Relaxed structures: Pm-3m YPt3(110) on Pbcn CaB2O4(001)

2 cells of YPt3(110) on 1 of CaB2O4(001), with [001] along [010]; the film is strained by +4.6% and +0.5% in the plane and −1.7% along its normal. The learned potential PET-MAD placed the film on the substrate, for up to three pairs of terminations. DFT then relaxed up to 6 Å on each side of the interface, with the rest of the substrate held and the rest of the film rigid, and the same atoms of each slab alone.

The interface (24 B, 12 Ca, 48 O, 24 Pt and 8 Y atoms), relaxed in r2SCAN+rVV10:
116
Lattice="4.2764 0 0 0 11.6217 0 0 0 43.2" pbc="T T F"
O 1.143 0.951 6.995
B 1.548 2.208 6.969
O 2.939 2.421 6.996
O 0.8 3.383 6.997
B 3.686 3.597 6.968
O 3.28 4.854 6.989
Ca 3.379 0.091 7.735
Ca 1.238 5.715 7.732
O 0.584 8.207 7.928
O 2.722 9.221 7.932
B 3.49 8.093 8.236
B 1.351 9.335 8.239
O 3.035 6.958 8.734
O 0.894 10.467 8.74
O 3.296 1.006 9.807
O 1.158 4.804 9.806
B 2.865 2.239 10.028
B 0.726 3.57 10.027
O 1.483 2.417 10.169
O 3.622 3.392 10.169
Ca 3.125 5.844 10.758
Ca 0.986 11.585 10.76
O 3.606 8.224 11.455
O 1.468 9.208 11.46
B 0.714 8.051 11.559
B 2.852 9.381 11.559
O 1.151 6.813 11.719
O 3.289 10.62 11.719
O 0.988 1.002 12.857
O 3.126 4.809 12.857
B 1.423 2.235 13.059
B 3.561 3.575 13.059
O 2.809 2.413 13.19
O 0.671 3.398 13.19
Ca 3.301 0 13.814
Ca 1.163 5.811 13.814
O 0.671 8.224 14.438
O 2.809 9.209 14.438
B 3.561 8.046 14.569
B 1.423 9.386 14.569
O 3.126 6.813 14.771
O 0.988 10.62 14.771
O 3.289 1.002 15.909
O 1.151 4.809 15.909
B 2.853 2.235 16.111
B 0.715 3.575 16.111
O 1.467 2.413 16.242
O 3.605 3.398 16.242
Ca 0.975 0 16.866
Ca 3.114 5.811 16.866
O 3.605 8.224 17.49
O 1.467 9.209 17.49
B 0.715 8.046 17.621
B 2.853 9.386 17.621
O 1.151 6.813 17.823
O 3.289 10.62 17.823
O 3.109 4.771 18.94
O 0.984 0.974 18.983
B 1.415 2.211 19.174
B 3.549 3.542 19.156
O 2.797 2.387 19.341
O 0.659 3.37 19.256
Ca 1.158 5.778 19.88
Ca 3.31 11.615 19.947
O 0.662 8.24 20.484
O 2.797 9.211 20.5
B 3.556 8.052 20.608
B 1.415 9.393 20.66
O 3.138 6.803 20.771
O 0.983 10.615 20.931
O 1.188 4.669 21.928
O 3.317 0.937 22.131
B 0.752 3.482 22.311
B 2.891 2.169 22.395
O 1.506 2.338 22.532
O 3.647 3.329 22.538
Ca 3.22 5.8 22.808
Ca 0.986 11.606 23.056
O 3.697 8.27 23.315
O 1.243 6.848 23.363
B 0.799 8.104 23.465
O 1.569 9.259 23.502
B 2.943 9.346 23.726
O 3.429 10.49 24.211
Pt 1.411 6.613 25.514
Pt 1.376 1.331 25.652
Y 3.554 10.853 26.421
Y 3.575 4.997 26.597
Pt 3.53 2.209 26.791
Pt 3.547 7.933 26.813
Pt 1.411 9.319 27.976
Pt 1.431 0.518 28.149
Pt 1.423 3.474 28.08
Pt 1.437 6.349 28.094
Pt 3.567 4.899 29.432
Pt 3.56 10.689 29.392
Y 3.565 7.832 29.532
Y 3.569 2.006 29.558
Pt 1.427 0.592 30.901
Pt 1.427 3.497 30.901
Pt 1.427 6.402 30.901
Pt 1.427 9.308 30.901
Y 3.564 4.943 32.289
Y 3.564 10.754 32.289
Pt 3.566 2.009 32.377
Pt 3.566 7.819 32.377
Pt 1.424 3.463 33.642
Pt 1.424 9.274 33.642
Pt 1.427 0.633 33.77
Pt 1.427 6.444 33.77
Pt 3.568 5.208 35.068
Pt 3.568 11.019 35.068
Y 3.56 2.231 35.283
Y 3.56 8.042 35.283
Pt 1.432 4.125 36.179
Pt 1.432 9.936 36.179

The strained slab of Pm-3m YPt3(110) alone (24 Pt and 8 Y atoms), relaxed in r2SCAN+rVV10:
32
Lattice="4.2764 0 0 0 11.6217 0 0 0 24" pbc="T T F"
Pt 1.524 1.043 6.731
Pt 1.524 6.853 6.731
Y 3.659 4.992 7.623
Y 3.659 10.802 7.623
Pt 3.661 2.154 7.866
Pt 3.661 7.965 7.866
Pt 1.522 3.445 9.129
Pt 1.522 9.255 9.129
Pt 1.521 0.482 9.258
Pt 1.521 6.293 9.258
Pt 3.66 4.814 10.497
Pt 3.66 10.624 10.497
Y 3.66 1.947 10.636
Y 3.66 7.758 10.636
Pt 1.522 0.512 11.998
Pt 1.522 3.418 11.998
Pt 1.522 6.323 11.998
Pt 1.522 9.228 11.998
Y 3.659 4.863 13.386
Y 3.659 10.674 13.386
Pt 3.661 1.929 13.474
Pt 3.661 7.74 13.474
Pt 1.519 3.383 14.739
Pt 1.519 9.194 14.739
Pt 1.522 0.554 14.867
Pt 1.522 6.364 14.867
Pt 3.663 5.128 16.165
Pt 3.663 10.939 16.165
Y 3.655 2.151 16.381
Y 3.655 7.962 16.381
Pt 1.527 4.046 17.277
Pt 1.527 9.857 17.277

The interface (24 B, 12 Ca, 48 O, 24 Pt and 8 Y atoms), relaxed in r2SCAN+rVV10:
116
Lattice="4.2764 0 0 0 11.6217 0 0 0 43.2" pbc="T T F"
O 1.143 0.951 7.43
B 1.548 2.208 7.404
O 2.939 2.421 7.43
O 0.8 3.383 7.432
B 3.686 3.597 7.403
O 3.28 4.854 7.424
Ca 3.379 0.091 8.169
Ca 1.238 5.715 8.166
O 0.584 8.207 8.363
O 2.722 9.221 8.367
B 3.49 8.093 8.671
B 1.351 9.335 8.673
O 3.035 6.958 9.169
O 0.894 10.467 9.175
O 3.296 1.006 10.242
O 1.158 4.804 10.24
B 2.865 2.239 10.463
B 0.726 3.57 10.461
O 1.483 2.417 10.603
O 3.622 3.392 10.603
Ca 3.125 5.844 11.192
Ca 0.986 11.585 11.195
O 3.606 8.224 11.889
O 1.468 9.208 11.894
B 0.714 8.051 11.994
B 2.852 9.381 11.994
O 1.151 6.813 12.153
O 3.289 10.62 12.153
O 0.988 1.002 13.292
O 3.126 4.809 13.292
B 1.423 2.235 13.494
B 3.561 3.575 13.494
O 2.809 2.413 13.625
O 0.671 3.398 13.625
Ca 3.301 0 14.249
Ca 1.163 5.811 14.249
O 0.671 8.224 14.872
O 2.809 9.209 14.872
B 3.561 8.046 15.004
B 1.423 9.386 15.004
O 3.126 6.813 15.205
O 0.988 10.62 15.205
O 3.289 1.002 16.344
O 1.151 4.809 16.344
B 2.853 2.235 16.546
B 0.715 3.575 16.546
O 1.467 2.413 16.677
O 3.605 3.398 16.677
Ca 0.975 0 17.301
Ca 3.114 5.811 17.301
O 3.605 8.224 17.924
O 1.467 9.209 17.924
B 0.715 8.046 18.056
B 2.853 9.386 18.056
O 1.151 6.813 18.257
O 3.289 10.62 18.257
O 0.966 1.003 19.391
O 3.109 4.801 19.39
B 1.403 2.234 19.598
B 3.542 3.568 19.598
O 2.788 2.409 19.717
O 0.65 3.393 19.743
Ca 1.149 5.795 20.351
Ca 3.288 11.616 20.354
O 0.632 8.21 20.932
O 2.772 9.177 20.938
B 3.527 8.02 21.083
B 1.389 9.367 21.081
O 3.098 6.788 21.316
O 0.972 10.609 21.285
O 3.3 1.049 22.413
O 1.153 4.808 22.472
B 2.857 2.26 22.707
B 0.719 3.578 22.719
O 3.608 3.421 22.83
O 1.471 2.422 22.875
Ca 1.025 0.008 23.359
Ca 3.103 5.73 23.414
O 3.667 8.079 23.829
O 1.511 9.06 23.758
B 2.883 9.247 23.915
O 3.326 10.507 23.904
B 0.78 7.943 24.106
O 1.232 6.754 24.501
Pt 3.393 1.835 26.007
Pt 3.373 4.465 26.124
Pt 3.376 10.73 26.087
Pt 3.369 8.007 26.209
Y 1.231 6.273 26.898
Y 1.247 0.523 27.295
Pt 1.24 3.384 27.349
Pt 1.231 9.243 27.446
Pt 3.376 10.745 28.74
Pt 3.379 2.002 28.754
Pt 3.363 4.924 28.754
Pt 3.36 7.742 28.762
Pt 1.223 6.352 30.019
Pt 1.234 0.536 30.117
Y 1.231 3.457 30.164
Y 1.229 9.244 30.184
Pt 3.367 2 31.532
Pt 3.368 4.878 31.532
Pt 3.367 7.811 31.532
Pt 3.368 10.688 31.532
Y 1.226 0.536 32.914
Y 1.226 6.347 32.914
Pt 1.231 3.444 33.022
Pt 1.231 9.255 33.022
Pt 3.366 1.993 34.496
Pt 3.366 4.886 34.496
Pt 3.366 7.804 34.496
Pt 3.366 10.697 34.496
Pt 1.23 0.531 35.591
Pt 1.23 6.342 35.591
Y 1.223 3.442 35.782
Y 1.223 9.253 35.782

The strained slab of Pm-3m YPt3(110) alone (24 Pt and 8 Y atoms), relaxed in r2SCAN+rVV10:
32
Lattice="4.2764 0 0 0 11.6217 0 0 0 23.04" pbc="T T F"
Pt 3.377 2.008 6.688
Pt 3.377 4.824 6.689
Pt 3.377 7.819 6.688
Pt 3.377 10.635 6.689
Y 1.238 0.51 7.805
Y 1.238 6.321 7.805
Pt 1.239 3.416 7.919
Pt 1.239 9.227 7.919
Pt 3.377 1.951 9.349
Pt 3.377 7.761 9.349
Pt 3.377 4.879 9.35
Pt 3.377 10.69 9.35
Pt 1.239 0.508 10.685
Y 1.238 3.413 10.733
Pt 1.239 6.318 10.685
Y 1.238 9.224 10.733
Pt 3.376 1.974 12.114
Pt 3.378 4.851 12.114
Pt 3.376 7.785 12.114
Pt 3.378 10.662 12.114
Y 1.235 0.51 13.495
Y 1.235 6.321 13.495
Pt 1.241 3.418 13.604
Pt 1.241 9.229 13.604
Pt 3.376 1.967 15.077
Pt 3.375 4.859 15.078
Pt 3.376 7.777 15.077
Pt 3.375 10.67 15.078
Pt 1.24 0.505 16.173
Pt 1.24 6.316 16.173
Y 1.232 3.416 16.363
Y 1.232 9.227 16.363

The interface (24 B, 12 Ca, 48 O, 24 Pt and 8 Y atoms), relaxed in r2SCAN+rVV10:
116
Lattice="4.2764 0 0 0 11.6217 0 0 0 43.2" pbc="T T F"
B 1.548 2.208 7.336
B 3.686 3.597 7.334
O 1.143 0.951 7.362
O 2.939 2.421 7.362
O 0.8 3.383 7.363
O 3.28 4.854 7.356
Ca 3.379 0.091 8.101
Ca 1.238 5.715 8.098
O 0.584 8.207 8.294
O 2.722 9.221 8.298
B 3.49 8.093 8.602
B 1.351 9.335 8.605
O 3.035 6.958 9.1
O 0.894 10.467 9.106
O 3.296 1.006 10.173
O 1.158 4.804 10.172
B 2.865 2.239 10.394
B 0.726 3.57 10.393
O 1.483 2.417 10.535
O 3.622 3.392 10.535
Ca 3.125 5.844 11.124
Ca 0.986 11.585 11.126
O 3.606 8.224 11.821
O 1.468 9.208 11.826
B 0.714 8.051 11.925
B 2.852 9.381 11.926
O 1.151 6.813 12.085
O 3.289 10.62 12.085
O 0.988 1.002 13.224
O 3.126 4.809 13.224
B 1.423 2.235 13.425
B 3.561 3.575 13.425
O 2.809 2.413 13.556
O 0.671 3.398 13.556
Ca 3.301 0 14.18
Ca 1.163 5.811 14.18
O 0.671 8.224 14.804
O 2.809 9.209 14.804
B 3.561 8.046 14.935
B 1.423 9.386 14.935
O 3.126 6.813 15.137
O 0.988 10.62 15.137
O 3.289 1.002 16.276
O 1.151 4.809 16.276
B 2.853 2.235 16.477
B 0.715 3.575 16.477
O 1.467 2.413 16.608
O 3.605 3.398 16.608
Ca 0.975 0 17.232
Ca 3.114 5.811 17.232
O 3.605 8.224 17.856
O 1.467 9.209 17.856
B 0.715 8.046 17.987
B 2.853 9.386 17.987
O 1.151 6.813 18.189
O 3.289 10.62 18.189
O 0.973 1.022 19.307
B 1.415 2.261 19.442
O 3.128 4.847 19.358
O 2.803 2.435 19.481
B 3.557 3.594 19.464
O 0.666 3.422 19.583
Ca 3.245 0.042 20.26
Ca 1.164 5.766 20.319
O 0.583 8.204 20.843
O 2.719 9.145 20.756
B 1.344 9.37 20.913
B 3.48 8.012 21
O 0.94 10.616 21.109
O 3.074 6.798 21.355
O 3.484 1.423 22.154
O 1.372 4.582 22.4
B 3.059 2.388 22.921
B 0.918 3.535 23.048
Ca 0.835 11.614 23.227
O 3.056 10.701 23.319
O 3.841 3.433 23.41
O 1.72 2.427 23.458
Ca 3.076 5.815 23.479
O 1.242 9.305 23.709
B 2.639 9.514 23.651
B 0.491 8.156 23.843
O 3.372 8.338 23.914
O 0.983 6.946 24.008
Y 2.179 2.273 26.067
Y 2.142 7.986 26.141
Pt 2.186 5.117 26.338
Pt 2.177 10.966 26.29
Pt 0.041 0.796 27.351
Pt 0.048 3.681 27.426
Pt 0.029 9.492 27.44
Pt 0.018 6.564 27.484
Pt 2.175 2.221 28.858
Pt 2.165 8.043 28.904
Y 2.177 5.121 29.015
Y 2.165 10.955 28.967
Pt 0.026 0.796 30.326
Pt 0.037 3.642 30.343
Pt 0.029 9.47 30.343
Pt 0.038 6.609 30.355
Y 2.17 2.224 31.773
Pt 2.171 5.132 31.753
Y 2.17 8.035 31.773
Pt 2.171 10.942 31.753
Pt 0.032 0.752 33.105
Pt 0.034 3.695 33.107
Pt 0.032 6.563 33.105
Pt 0.034 9.506 33.107
Pt 2.176 2.232 34.612
Pt 2.176 8.043 34.612
Y 2.172 5.136 34.672
Y 2.172 10.947 34.672
Pt 0.036 0.833 35.785
Pt 0.038 3.634 35.785
Pt 0.036 6.644 35.785
Pt 0.038 9.445 35.785

The strained slab of Pm-3m YPt3(110) alone (24 Pt and 8 Y atoms), relaxed in r2SCAN+rVV10:
32
Lattice="4.2764 0 0 0 11.6217 0 0 0 23.04" pbc="T T F"
Y 2.22 2.163 6.711
Y 2.22 7.974 6.711
Pt 2.221 5.068 6.892
Pt 2.221 10.879 6.892
Pt 0.082 0.713 7.995
Pt 0.082 3.613 7.995
Pt 0.082 6.523 7.995
Pt 0.082 9.424 7.995
Pt 2.221 2.164 9.451
Pt 2.221 7.975 9.451
Y 2.22 5.069 9.556
Y 2.221 10.88 9.556
Pt 0.083 0.736 10.916
Pt 0.083 3.59 10.917
Pt 0.083 6.547 10.916
Pt 0.083 9.401 10.917
Y 2.221 2.163 12.347
Pt 2.222 5.07 12.327
Y 2.221 7.973 12.347
Pt 2.222 10.881 12.327
Pt 0.083 0.69 13.679
Pt 0.085 3.634 13.681
Pt 0.083 6.501 13.679
Pt 0.085 9.444 13.681
Pt 2.227 2.171 15.186
Y 2.223 5.074 15.246
Pt 2.227 7.982 15.186
Y 2.223 10.885 15.246
Pt 0.087 0.772 16.36
Pt 0.089 3.572 16.359
Pt 0.087 6.582 16.36
Pt 0.089 9.383 16.359
